Relaxed structures: Na(110) on TiAl-ended Ti3AlC(001) (antiperovskite structure)

The metal film is strained to fit the substrate, and the learned potential PET-MAD placed it. DFT then relaxed the substrate's upper half and the film's two nearest planes, with the rest of the film rigid.

The strained film alone (28 Na atoms), relaxed in r2SCAN+rVV10:
28
Lattice="4.1604 4.1604 0 -8.3208 12.4811 0 0 0 29.1858" pbc="T T F"
Na -0.956 3.175 14.742
Na 2.582 3.748 14.721
Na -3.98 6.104 14.717
Na -0.387 6.713 14.719
Na -3.419 9.645 14.731
Na -6.349 12.635 14.717
Na -2.805 13.196 14.729
Na 0.532 1.684 17.698
Na -2.45 4.665 17.697
Na 1.125 5.259 17.697
Na -1.862 8.213 17.695
Na -4.847 11.179 17.699
Na -1.276 11.768 17.7
Na -4.24 14.752 17.696
Na -0.949 3.187 20.71
Na 2.617 3.781 20.71
Na -3.921 6.158 20.71
Na -0.355 6.753 20.71
Na -3.326 9.724 20.71
Na -6.298 12.696 20.71
Na -2.732 13.29 20.71
Na 0.537 1.701 23.687
Na -2.435 4.673 23.687
Na 1.131 5.267 23.687
Na -1.84 8.239 23.687
Na -4.812 11.21 23.687
Na -1.246 11.805 23.687
Na -4.218 14.776 23.687

The substrate's slab alone (10 Al, 10 C and 30 Ti atoms), relaxed in r2SCAN+rVV10:
50
Lattice="4.1604 4.1604 0 -8.3208 12.4811 0 0 0 29.1858" pbc="T T F"
C 2.081 2.081 5.5
C -2.08 6.241 5.5
C 2.08 6.241 5.5
C -6.24 10.401 5.5
C -2.08 10.401 5.5
Ti 0 2.08 5.815
Ti -2.08 4.16 5.813
Ti 2.08 4.16 5.813
Ti -4.16 6.241 5.815
Ti 0 6.241 5.815
Ti -2.08 8.321 5.813
Ti -4.16 10.401 5.815
Ti -6.241 12.481 5.813
Ti -2.08 12.481 5.813
Ti -4.16 14.561 5.815
Al 0 0 7.747
Ti 2.08 2.08 7.747
Al 0 4.16 7.747
Ti -2.08 6.241 7.747
Ti 2.08 6.241 7.747
Al -4.16 8.321 7.747
Al 0 8.321 7.747
Ti -6.241 10.401 7.747
Ti -2.08 10.401 7.747
Al -4.16 12.481 7.747
Ti 0 2.08 9.827
C 2.08 2.08 9.827
Ti -2.08 4.16 9.827
Ti 2.08 4.16 9.827
Ti -4.16 6.241 9.827
C -2.08 6.241 9.827
Ti 0 6.241 9.827
C 2.08 6.241 9.827
Ti -2.08 8.321 9.827
C -6.241 10.401 9.827
Ti -4.16 10.401 9.827
C -2.08 10.401 9.827
Ti -6.241 12.481 9.827
Ti -2.08 12.481 9.827
Ti -4.16 14.561 9.827
Al 0 0 11.765
Al 0 4.16 11.765
Al -4.16 8.321 11.765
Al 0 8.321 11.765
Al -4.16 12.481 11.765
Ti 2.08 2.08 11.875
Ti -2.081 6.241 11.875
Ti 2.08 6.241 11.875
Ti -6.241 10.401 11.875
Ti -2.081 10.401 11.875

The strained film alone (28 Na atoms), relaxed in r2SCAN+rVV10:
28
Lattice="4.1604 4.1604 0 -8.3208 12.4811 0 0 0 29.1858" pbc="T T F"
Na -0.942 3.186 13.691
Na 2.624 3.78 13.691
Na -3.914 6.158 13.691
Na -0.348 6.752 13.691
Na -3.32 9.724 13.691
Na -6.291 12.696 13.691
Na -2.725 13.29 13.691
Na 0.543 1.7 16.667
Na -2.428 4.672 16.667
Na 1.138 5.266 16.667
Na -1.834 8.238 16.667
Na -4.806 11.21 16.667
Na -1.24 11.804 16.667
Na -4.211 14.776 16.667
Na -0.942 3.186 19.644
Na 2.624 3.78 19.644
Na -3.914 6.158 19.644
Na -0.348 6.752 19.644
Na -3.32 9.724 19.644
Na -6.291 12.696 19.644
Na -2.725 13.29 19.644
Na 0.543 1.7 22.62
Na -2.428 4.672 22.62
Na 1.138 5.266 22.62
Na -1.834 8.238 22.62
Na -4.806 11.21 22.62
Na -1.24 11.804 22.62
Na -4.211 14.776 22.62
